Relaxed structures from a DFT study of Al(CH3CH(CH3)O)I adsorbed on Al-terminated γ-TiAl(110)

They can include metastable forms and reference structures, such as a clean host or a free molecule. Learned potentials proposed many of the starting structures, and made any amorphous part.

A slab (Al49C3H7IOTi36), relaxed in rev-vdW-DF2 with the first 48 atoms held:
97
Lattice="12.1905 0 0 -4.0635 11.2331 0 0 0 27.5" pbc="T T F"
Al 0 1.404 6
Al 4.064 1.404 6
Al 8.127 1.404 6
Al 0 4.212 6
Al 4.064 4.212 6
Al 8.127 4.212 6
Al 0 7.021 6
Al 4.064 7.021 6
Al 8.127 7.021 6
Al 0 9.829 6
Al 4.064 9.829 6
Al 8.127 9.829 6
Ti 2.032 0 7.404
Ti 6.095 0 7.404
Ti 10.159 0 7.404
Ti 2.032 2.808 7.404
Ti 6.095 2.808 7.404
Ti 10.159 2.808 7.404
Ti -2.032 5.617 7.404
Ti 2.032 5.617 7.404
Ti 6.095 5.617 7.404
Ti -2.032 8.425 7.404
Ti 2.032 8.425 7.404
Ti 6.095 8.425 7.404
Al 0 1.404 8.808
Al 4.064 1.404 8.808
Al 8.127 1.404 8.808
Al 0 4.212 8.808
Al 4.064 4.212 8.808
Al 8.127 4.212 8.808
Al 0 7.021 8.808
Al 4.064 7.021 8.808
Al 8.127 7.021 8.808
Al 0 9.829 8.808
Al 4.064 9.829 8.808
Al 8.127 9.829 8.808
Ti 2.032 0 10.212
Ti 6.095 0 10.212
Ti 10.159 0 10.212
Ti 2.032 2.808 10.212
Ti 6.095 2.808 10.212
Ti 10.159 2.808 10.212
Ti -2.032 5.617 10.212
Ti 2.032 5.617 10.212
Ti 6.095 5.617 10.212
Ti -2.032 8.425 10.212
Ti 2.032 8.425 10.212
Ti 6.095 8.425 10.212
Al -0.002 1.397 11.623
Al 4.06 1.411 11.639
Al 8.126 1.401 11.629
Al -0.003 4.223 11.627
Al 4.069 4.211 11.646
Al 8.13 4.21 11.649
Al 0.002 7.026 11.634
Al 4.066 7.013 11.642
Al 8.125 7.019 11.632
Al 0.003 9.837 11.635
Al 4.062 9.829 11.639
Al 8.126 9.822 11.633
Ti 2.02 0.004 13.044
Ti 1.978 2.811 13.033
Ti 10.195 2.811 13.028
Ti -2.018 8.432 13.035
Ti 2.029 8.438 13.048
Ti 6.115 11.224 13.046
Ti 6.079 0.018 13.055
Ti 6.117 2.804 13.072
Ti -2.035 5.623 13.058
Ti 2.02 5.618 13.052
Ti 6.109 5.591 13.082
Ti 6.088 8.409 13.05
Al 8.187 1.384 14.319
Al 8.146 7.043 14.338
Al -0.002 1.399 14.368
Al 3.991 1.411 14.377
Al -0.013 4.222 14.372
Al 3.984 4.207 14.363
Al -0.002 7.031 14.364
Al 4.052 7.014 14.377
Al -0.009 9.842 14.369
Al 4.068 9.836 14.366
Al 8.132 9.821 14.36
Al 8.282 4.247 14.527
Al 6.173 2.952 15.666
O 7.58 3.968 16.295
H 10.062 3.21 17.089
H 9.508 5.755 17.063
C 8.174 4.135 17.624
H 7.881 6.285 17.588
I 4.987 2.006 17.746
H 8.844 2.071 17.73
C 9.256 3.087 17.83
C 8.686 5.558 17.77
H 7.348 3.961 18.334
H 9.69 3.183 18.836
H 9.069 5.714 18.789

A slab (Al49C3H7IOTi36), relaxed in rev-vdW-DF2 with the first 48 atoms held:
97
Lattice="12.1905 0 0 -4.0635 11.2331 0 0 0 27.5" pbc="T T F"
Al 0 1.404 6
Al 4.064 1.404 6
Al 8.127 1.404 6
Al 0 4.212 6
Al 4.064 4.212 6
Al 8.127 4.212 6
Al 0 7.021 6
Al 4.064 7.021 6
Al 8.127 7.021 6
Al 0 9.829 6
Al 4.064 9.829 6
Al 8.127 9.829 6
Ti 2.032 0 7.404
Ti 6.095 0 7.404
Ti 10.159 0 7.404
Ti 2.032 2.808 7.404
Ti 6.095 2.808 7.404
Ti 10.159 2.808 7.404
Ti -2.032 5.617 7.404
Ti 2.032 5.617 7.404
Ti 6.095 5.617 7.404
Ti -2.032 8.425 7.404
Ti 2.032 8.425 7.404
Ti 6.095 8.425 7.404
Al 0 1.404 8.808
Al 4.064 1.404 8.808
Al 8.127 1.404 8.808
Al 0 4.212 8.808
Al 4.064 4.212 8.808
Al 8.127 4.212 8.808
Al 0 7.021 8.808
Al 4.064 7.021 8.808
Al 8.127 7.021 8.808
Al 0 9.829 8.808
Al 4.064 9.829 8.808
Al 8.127 9.829 8.808
Ti 2.032 0 10.212
Ti 6.095 0 10.212
Ti 10.159 0 10.212
Ti 2.032 2.808 10.212
Ti 6.095 2.808 10.212
Ti 10.159 2.808 10.212
Ti -2.032 5.617 10.212
Ti 2.032 5.617 10.212
Ti 6.095 5.617 10.212
Ti -2.032 8.425 10.212
Ti 2.032 8.425 10.212
Ti 6.095 8.425 10.212
Al -0.001 1.406 11.629
Al 4.064 1.412 11.623
Al 8.12 1.398 11.637
Al 0 4.206 11.637
Al 4.068 4.224 11.634
Al 8.122 4.208 11.636
Al -0.003 7.013 11.634
Al 4.069 7.033 11.643
Al 8.127 7.021 11.632
Al -0.005 9.817 11.627
Al 4.069 9.83 11.646
Al 8.132 9.833 11.649
Ti 2.07 -0.001 13.03
Ti 2.061 2.814 13.047
Ti 6.085 2.81 13.044
Ti 2.032 5.617 13.048
Ti 6.098 5.639 13.047
Ti 10.159 5.59 13.038
Ti 1.979 11.229 13.032
Ti 10.178 0.005 13.072
Ti 10.131 2.788 13.053
Ti -2.038 8.417 13.056
Ti 2.01 8.424 13.054
Ti 6.123 8.454 13.082
Al 0.06 1.424 14.316
Al 8.149 6.997 14.343
Al 4.068 1.409 14.369
Al 8.05 1.398 14.379
Al 0.006 4.197 14.361
Al 4.072 4.228 14.365
Al 8.112 4.203 14.367
Al -0.011 7.004 14.364
Al 4.059 7.037 14.372
Al -0.017 9.818 14.373
Al 3.985 9.834 14.361
Al 8.284 9.797 14.529
Al 6.172 11.093 15.666
O 7.581 10.079 16.297
H -2.661 8.316 17.067
H -2.139 10.869 17.093
H 7.909 7.767 17.594
C 8.176 9.921 17.627
H 0.692 0.76 17.731
I 9.047 0.806 17.745
C 8.705 8.505 17.775
C -2.947 10.983 17.833
H 7.347 10.085 18.335
H 9.09 8.355 18.794
H -2.512 10.893 18.839

A slab (Al49C3H7IOTi36), relaxed in rev-vdW-DF2 with the first 48 atoms held:
97
Lattice="12.1905 0 0 -4.0635 11.2331 0 0 0 27.5" pbc="T T F"
Al 0 1.404 6
Al 4.064 1.404 6
Al 8.127 1.404 6
Al 0 4.212 6
Al 4.064 4.212 6
Al 8.127 4.212 6
Al 0 7.021 6
Al 4.064 7.021 6
Al 8.127 7.021 6
Al 0 9.829 6
Al 4.064 9.829 6
Al 8.127 9.829 6
Ti 2.032 0 7.404
Ti 6.095 0 7.404
Ti 10.159 0 7.404
Ti 2.032 2.808 7.404
Ti 6.095 2.808 7.404
Ti 10.159 2.808 7.404
Ti -2.032 5.617 7.404
Ti 2.032 5.617 7.404
Ti 6.095 5.617 7.404
Ti -2.032 8.425 7.404
Ti 2.032 8.425 7.404
Ti 6.095 8.425 7.404
Al 0 1.404 8.808
Al 4.064 1.404 8.808
Al 8.127 1.404 8.808
Al 0 4.212 8.808
Al 4.064 4.212 8.808
Al 8.127 4.212 8.808
Al 0 7.021 8.808
Al 4.064 7.021 8.808
Al 8.127 7.021 8.808
Al 0 9.829 8.808
Al 4.064 9.829 8.808
Al 8.127 9.829 8.808
Ti 2.032 0 10.212
Ti 6.095 0 10.212
Ti 10.159 0 10.212
Ti 2.032 2.808 10.212
Ti 6.095 2.808 10.212
Ti 10.159 2.808 10.212
Ti -2.032 5.617 10.212
Ti 2.032 5.617 10.212
Ti 6.095 5.617 10.212
Ti -2.032 8.425 10.212
Ti 2.032 8.425 10.212
Ti 6.095 8.425 10.212
Al 0.008 1.409 11.636
Al 4.062 1.396 11.624
Al 8.129 1.404 11.632
Al -0.005 4.21 11.644
Al 4.068 4.224 11.628
Al -0.003 7.011 11.641
Al 4.066 7.028 11.634
Al 8.125 7.02 11.633
Al -0.003 9.819 11.634
Al 4.063 9.836 11.636
Al 8.132 9.833 11.634
Al 8.123 4.208 11.65
Ti 10.188 0.017 13.048
Ti 2.08 2.811 13.035
Ti 6.052 2.807 13.029
Ti -2.034 8.405 13.047
Ti 2.034 8.426 13.047
Ti 6.092 8.45 13.036
Ti -2.023 11.231 13.045
Ti 10.148 2.8 13.072
Ti 2.05 5.617 13.055
Ti 6.099 5.623 13.059
Ti 10.141 5.595 13.068
Ti 2.005 11.229 13.05
Al 8.073 1.388 14.326
Al 8.101 7.046 14.343
Al 0.074 1.405 14.386
Al 4.057 1.398 14.371
Al 0.071 4.207 14.363
Al 4.08 4.221 14.377
Al 0.008 7.008 14.37
Al 4.073 7.037 14.363
Al -0.008 9.814 14.365
Al 4.06 9.846 14.361
Al 8.14 9.836 14.365
Al 7.976 4.24 14.501
Al 10.075 2.951 15.673
O 8.667 3.989 16.264
H 7.459 5.42 17.099
H 9.816 6.219 17.189
C 8.255 4.738 17.455
I 11.322 1.895 17.676
H 6.841 3.203 18.029
C 9.422 5.559 17.977
H 10.234 4.905 18.329
C 7.672 3.771 18.47
H 8.439 3.063 18.818
H 9.094 6.185 18.82
H 7.291 4.325 19.341

A slab (Al49C3H7IOTi36), relaxed in rev-vdW-DF2 with the first 48 atoms held:
97
Lattice="12.1905 0 0 -4.0635 11.2331 0 0 0 27.5" pbc="T T F"
Al 0 1.404 6
Al 4.064 1.404 6
Al 8.127 1.404 6
Al 0 4.212 6
Al 4.064 4.212 6
Al 8.127 4.212 6
Al 0 7.021 6
Al 4.064 7.021 6
Al 8.127 7.021 6
Al 0 9.829 6
Al 4.064 9.829 6
Al 8.127 9.829 6
Ti 2.032 0 7.404
Ti 6.095 0 7.404
Ti 10.159 0 7.404
Ti 2.032 2.808 7.404
Ti 6.095 2.808 7.404
Ti 10.159 2.808 7.404
Ti -2.032 5.617 7.404
Ti 2.032 5.617 7.404
Ti 6.095 5.617 7.404
Ti -2.032 8.425 7.404
Ti 2.032 8.425 7.404
Ti 6.095 8.425 7.404
Al 0 1.404 8.808
Al 4.064 1.404 8.808
Al 8.127 1.404 8.808
Al 0 4.212 8.808
Al 4.064 4.212 8.808
Al 8.127 4.212 8.808
Al 0 7.021 8.808
Al 4.064 7.021 8.808
Al 8.127 7.021 8.808
Al 0 9.829 8.808
Al 4.064 9.829 8.808
Al 8.127 9.829 8.808
Ti 2.032 0 10.212
Ti 6.095 0 10.212
Ti 10.159 0 10.212
Ti 2.032 2.808 10.212
Ti 6.095 2.808 10.212
Ti 10.159 2.808 10.212
Ti -2.032 5.617 10.212
Ti 2.032 5.617 10.212
Ti 6.095 5.617 10.212
Ti -2.032 8.425 10.212
Ti 2.032 8.425 10.212
Ti 6.095 8.425 10.212
Al 0 1.398 11.637
Al 4.067 1.415 11.633
Al 8.123 1.399 11.636
Al -0.003 4.205 11.635
Al 4.068 4.225 11.641
Al 8.128 4.212 11.631
Al -0.005 7.008 11.627
Al 4.069 7.024 11.645
Al 8.132 7.024 11.649
Al 0 9.836 11.623
Al 4.057 9.823 11.638
Al 8.127 9.831 11.63
Ti 2.061 0.006 13.047
Ti 6.082 0.001 13.043
Ti 2.033 2.809 13.047
Ti 6.096 2.829 13.045
Ti 10.159 2.782 13.039
Ti -1.995 8.422 13.028
Ti 1.977 8.421 13.034
Ti 2.015 5.617 13.055
Ti 6.118 5.643 13.073
Ti 10.149 5.609 13.058
Ti 6.118 8.433 13.071
Ti 6.069 11.214 13.055
Al 8.148 4.188 14.342
Al 8.191 9.848 14.322
Al 0.007 1.39 14.361
Al 4.072 1.42 14.365
Al 8.11 1.395 14.366
Al -0.01 4.197 14.363
Al 4.061 4.229 14.372
Al -0.018 7.01 14.372
Al 3.992 7.029 14.361
Al 0.002 9.833 14.369
Al 3.984 9.825 14.377
Al 8.283 6.987 14.538
Al 6.17 8.312 15.665
O 7.587 7.312 16.298
H 9.82 5.915 17.025
H 7.516 4.731 17.223
H -2.24 7.634 17.492
C 7.943 6.821 17.632
C 9.452 6.682 17.726
I 4.966 9.24 17.744
H 6.111 5.667 17.804
C 7.197 5.528 17.914
H 7.597 7.602 18.33
H 9.736 6.381 18.744
H 7.4 5.192 18.942

A slab (Al49C3H7IOTi36), relaxed in rev-vdW-DF2 with the first 48 atoms held:
97
Lattice="12.1905 0 0 -4.0635 11.2331 0 0 0 27.5" pbc="T T F"
Al 0 1.404 6
Al 4.064 1.404 6
Al 8.127 1.404 6
Al 0 4.212 6
Al 4.064 4.212 6
Al 8.127 4.212 6
Al 0 7.021 6
Al 4.064 7.021 6
Al 8.127 7.021 6
Al 0 9.829 6
Al 4.064 9.829 6
Al 8.127 9.829 6
Ti 2.032 0 7.404
Ti 6.095 0 7.404
Ti 10.159 0 7.404
Ti 2.032 2.808 7.404
Ti 6.095 2.808 7.404
Ti 10.159 2.808 7.404
Ti -2.032 5.617 7.404
Ti 2.032 5.617 7.404
Ti 6.095 5.617 7.404
Ti -2.032 8.425 7.404
Ti 2.032 8.425 7.404
Ti 6.095 8.425 7.404
Al 0 1.404 8.808
Al 4.064 1.404 8.808
Al 8.127 1.404 8.808
Al 0 4.212 8.808
Al 4.064 4.212 8.808
Al 8.127 4.212 8.808
Al 0 7.021 8.808
Al 4.064 7.021 8.808
Al 8.127 7.021 8.808
Al 0 9.829 8.808
Al 4.064 9.829 8.808
Al 8.127 9.829 8.808
Ti 2.032 0 10.212
Ti 6.095 0 10.212
Ti 10.159 0 10.212
Ti 2.032 2.808 10.212
Ti 6.095 2.808 10.212
Ti 10.159 2.808 10.212
Ti -2.032 5.617 10.212
Ti 2.032 5.617 10.212
Ti 6.095 5.617 10.212
Ti -2.032 8.425 10.212
Ti 2.032 8.425 10.212
Ti 6.095 8.425 10.212
Al -0.001 1.401 11.629
Al 4.061 1.397 11.623
Al 8.124 1.411 11.638
Al 0.003 4.21 11.65
Al 4.06 4.224 11.627
Al 8.132 4.211 11.645
Al -0.002 7.019 11.632
Al 4.065 7.026 11.634
Al 8.13 7.013 11.642
Al -0.001 9.822 11.633
Al 4.066 9.837 11.635
Al 8.126 9.829 11.639
Ti 6.083 0.004 13.044
Ti 2.068 2.811 13.029
Ti 6.042 2.812 13.033
Ti 2.045 8.432 13.035
Ti 6.092 8.438 13.048
Ti -2.012 11.225 13.046
Ti 10.142 0.018 13.055
Ti 10.18 2.804 13.071
Ti -2.018 5.591 13.082
Ti 2.028 5.623 13.059
Ti 6.084 5.618 13.052
Ti -2.039 8.409 13.05
Al 0.06 1.385 14.319
Al 0.019 7.043 14.338
Al 4.062 1.399 14.368
Al 8.054 1.411 14.377
Al 4.051 4.223 14.373
Al 8.047 4.208 14.362
Al 4.061 7.031 14.364
Al 8.115 7.014 14.377
Al 0.005 9.821 14.36
Al 4.055 9.842 14.368
Al 8.132 9.836 14.366
Al 0.154 4.247 14.529
Al 10.234 2.951 15.665
O -0.552 3.969 16.296
H 1.929 3.213 17.093
H 1.37 5.759 17.077
C 0.039 4.133 17.627
H -0.26 6.283 17.597
I 9.046 2.001 17.742
H 0.711 2.071 17.729
C 1.121 3.087 17.832
C 0.546 5.557 17.78
H -0.789 3.955 18.334
H 1.554 3.181 18.84
H 0.924 5.711 18.801
